Relaxed structures: I4/mmm BaO2(110) on P4/nmm PbBrF(001)

4 cells of BaO2(110) on 4 of PbBrF(001), with [1-11] along [100]; the film is strained by −0.7% and −3.9% in the plane and +1.6% along its normal. The learned potential PET-MAD placed the film on the substrate, for up to three pairs of terminations. DFT then relaxed up to 6 Å on each side of the interface, with the rest of the substrate held and the rest of the film rigid, and the same atoms of each slab alone.

The interface (28 Ba, 24 Br, 24 F, 56 O and 24 Pb atoms), relaxed in r2SCAN+rVV10:
156
Lattice="4.1742 0 0 0 16.697 0 0 0 53.76" pbc="T T F"
Br 2.091 0.005 6.797
Br 2.091 4.18 6.797
Br 2.091 8.354 6.797
Br 2.091 12.528 6.797
Pb 4.17 2.081 8.073
Pb 4.17 6.255 8.073
Pb 4.17 10.43 8.073
Pb 4.17 14.604 8.073
F 0.002 0.003 9.537
F 2.092 2.089 9.534
F 0.002 4.177 9.537
F 2.092 6.263 9.534
F 0.002 8.352 9.537
F 2.092 10.438 9.534
F 0.002 12.526 9.537
F 2.092 14.612 9.534
Pb 2.087 0.002 10.994
Pb 2.087 4.176 10.994
Pb 2.087 8.35 10.994
Pb 2.087 12.524 10.994
Br 0 2.087 12.205
Br 0 6.261 12.205
Br 0 10.436 12.205
Br 0 14.61 12.205
Br 2.087 0 14.466
Br 2.087 4.174 14.466
Br 2.087 8.348 14.466
Br 2.087 12.523 14.466
Pb 0 2.087 15.658
Pb 0 6.261 15.658
Pb 0 10.436 15.658
Pb 0 14.61 15.658
F 0 0 17.11
F 2.087 2.087 17.11
F 0 4.174 17.11
F 2.087 6.261 17.11
F 0 8.348 17.11
F 2.087 10.436 17.11
F 0 12.523 17.11
F 2.087 14.61 17.11
Pb 2.087 0 18.563
Pb 2.087 4.174 18.563
Pb 2.087 8.348 18.563
Pb 2.087 12.523 18.563
Br 0 2.087 19.755
Br 0 6.261 19.755
Br 0 10.436 19.755
Br 0 14.61 19.755
Br 2.087 0 22.015
Br 2.087 4.174 22.015
Br 2.087 8.348 22.015
Br 2.087 12.523 22.015
Pb 4.171 2.083 23.204
Pb 4.173 6.252 23.192
Pb 0 10.439 23.186
Pb 4.171 14.611 23.198
F 0.002 8.351 24.642
F 2.082 2.069 24.673
F 4.169 4.159 24.66
F 2.084 6.255 24.65
F 2.092 10.443 24.651
F 0.002 12.535 24.663
F 2.087 14.615 24.673
F 4.171 16.689 24.679
Pb 2.092 4.167 26.097
Pb 2.087 8.352 26.062
Pb 2.083 12.527 26.091
Pb 2.077 16.689 26.103
Br 4.17 6.265 27.284
Br 0.007 10.428 27.308
Br 4.169 2.088 27.377
Br 4.173 14.594 27.412
O 0.798 0.305 30.625
Ba 2.808 1.96 30.647
O 1.83 4.479 30.556
O 2.745 11.966 30.599
Ba 1.773 14.483 30.632
O 0.665 3.606 30.746
Ba 3.856 6.133 30.676
O 1.708 7.777 30.666
O 2.877 8.668 30.686
Ba 0.729 10.308 30.672
O 3.921 12.835 30.72
O 3.791 16.138 30.701
O 2.231 1.521 33.347
O 3.41 2.402 33.327
O 0.276 6.572 33.347
Ba 2.294 8.223 33.349
O 0.138 9.871 33.345
Ba 3.333 12.4 33.346
O 1.183 14.044 33.326
O 2.363 14.925 33.336
Ba 0.212 16.57 33.341
Ba 1.26 4.046 33.352
O 3.271 5.692 33.353
O 1.318 10.751 33.352
O 0.813 0.3 36.065
Ba 2.82 1.962 36.067
O 0.648 3.624 36.068
O 1.857 4.474 36.065
Ba 3.863 6.136 36.067
O 1.692 7.798 36.068
O 2.901 8.649 36.065
Ba 0.732 10.31 36.067
O 2.736 11.972 36.068
O 3.944 12.823 36.065
Ba 1.776 14.484 36.067
O 3.779 16.146 36.068
O 2.214 1.537 38.791
O 3.422 2.387 38.787
Ba 1.254 4.049 38.789
O 3.257 5.711 38.791
O 0.292 6.562 38.787
Ba 2.298 8.223 38.789
O 0.127 9.885 38.791
O 1.335 10.736 38.787
Ba 3.341 12.397 38.789
O 1.17 14.059 38.791
O 2.379 14.91 38.787
Ba 0.211 16.571 38.789
O 0.813 0.3 41.509
Ba 2.82 1.962 41.511
O 0.648 3.624 41.513
O 1.857 4.474 41.509
Ba 3.863 6.136 41.511
O 1.692 7.798 41.513
O 2.901 8.649 41.509
Ba 0.732 10.31 41.511
O 2.736 11.972 41.513
O 3.944 12.823 41.509
Ba 1.776 14.484 41.511
O 3.779 16.146 41.513
Ba 1.25 4.049 44.228
Ba 2.294 8.223 44.228
Ba 3.337 12.397 44.228
Ba 0.206 16.572 44.228
O 2.226 1.52 44.257
O 3.404 2.41 44.259
O 3.27 5.694 44.257
O 0.274 6.585 44.259
O 0.139 9.868 44.257
O 1.317 10.759 44.259
O 1.183 14.042 44.257
O 2.361 14.933 44.259
O 0.79 0.327 46.894
Ba 2.817 1.963 46.916
O 0.665 3.605 46.898
O 1.834 4.501 46.894
Ba 3.86 6.138 46.916
O 1.709 7.779 46.898
O 2.877 8.675 46.894
Ba 0.73 10.312 46.916
O 2.752 11.953 46.898
O 3.921 12.85 46.894
Ba 1.773 14.486 46.916
O 3.796 16.127 46.898

The strained slab of I4/mmm BaO2(110) alone (28 Ba and 56 O atoms), relaxed in r2SCAN+rVV10:
84
Lattice="4.1742 0 0 0 16.697 0 0 0 30.24" pbc="T T F"
O 0.796 0.315 7.006
Ba 2.819 1.953 7.006
O 0.666 3.594 7.005
O 1.839 4.489 7.007
Ba 3.862 6.128 7.006
O 1.709 7.768 7.006
O 2.883 8.663 7.007
Ba 0.731 10.302 7.006
O 2.753 11.942 7.006
O 3.926 12.837 7.007
Ba 1.775 14.476 7.006
O 3.796 16.116 7.006
O 2.229 1.513 9.669
O 3.408 2.394 9.668
Ba 1.253 4.04 9.676
O 3.273 5.687 9.669
O 0.277 6.568 9.668
Ba 2.297 8.214 9.676
O 0.142 9.861 9.67
O 1.321 10.743 9.668
Ba 3.341 12.389 9.676
O 1.186 14.036 9.669
O 2.365 14.917 9.668
Ba 0.21 16.563 9.676
O 0.816 0.291 12.397
Ba 2.823 1.952 12.399
O 0.651 3.615 12.4
O 1.86 4.465 12.397
Ba 3.866 6.127 12.399
O 1.695 7.789 12.4
O 2.904 8.64 12.397
Ba 0.735 10.301 12.399
O 2.739 11.963 12.4
O 3.947 12.814 12.397
Ba 1.779 14.475 12.399
O 3.782 16.137 12.4
O 2.217 1.528 15.122
O 3.425 2.378 15.119
Ba 1.257 4.04 15.121
O 3.26 5.702 15.122
O 0.295 6.553 15.119
Ba 2.301 8.214 15.121
O 0.13 9.876 15.122
O 1.338 10.727 15.119
Ba 3.344 12.388 15.121
O 1.173 14.05 15.122
O 2.382 14.901 15.119
Ba 0.214 16.562 15.121
O 0.816 0.291 17.841
Ba 2.823 1.952 17.843
O 0.651 3.615 17.845
O 1.86 4.465 17.841
Ba 3.866 6.127 17.843
O 1.695 7.789 17.845
O 2.904 8.64 17.841
Ba 0.735 10.301 17.843
O 2.739 11.963 17.845
O 3.947 12.814 17.841
Ba 1.779 14.475 17.843
O 3.782 16.137 17.845
O 2.229 1.511 20.589
O 3.407 2.401 20.591
Ba 1.253 4.04 20.56
O 3.273 5.685 20.589
O 0.277 6.576 20.591
Ba 2.297 8.214 20.56
O 0.142 9.859 20.589
O 1.32 10.75 20.591
Ba 3.34 12.388 20.56
O 1.185 14.033 20.589
O 2.364 14.924 20.591
Ba 0.209 16.562 20.56
O 0.793 0.318 23.226
Ba 2.82 1.954 23.248
O 0.668 3.595 23.23
O 1.837 4.492 23.226
Ba 3.863 6.128 23.248
O 1.712 7.77 23.23
O 2.88 8.666 23.226
Ba 0.733 10.303 23.248
O 2.755 11.944 23.23
O 3.924 12.841 23.226
Ba 1.776 14.477 23.248
O 3.799 16.118 23.23
